Relaxed surfaces of Nb2TiTe (P4/nmm)

Miller indices refer to the conventional cell with roughly a = 3.5 Å, c = 13.7 Å. A slab's termination, or an adsorbate's site, needn't be the most stable one. Unless it was free, the lattice is the bulk crystal's, which may come from another functional.

A (001) slab (4 Nb, 2 Te and 2 Ti atoms), relaxed in r2SCAN+rVV10:
8
Lattice="3.4251 0 0 0 3.4251 0 0 0 25.4006" pbc="T T F"
Te 2.569 2.569 7.384
Ti 0.856 0.856 8.783
Nb 2.569 2.569 10.343
Nb 0.856 0.856 11.901
Nb 2.569 2.569 13.499
Nb 0.856 0.856 15.057
Ti 2.569 2.569 16.618
Te 0.856 0.856 18.017
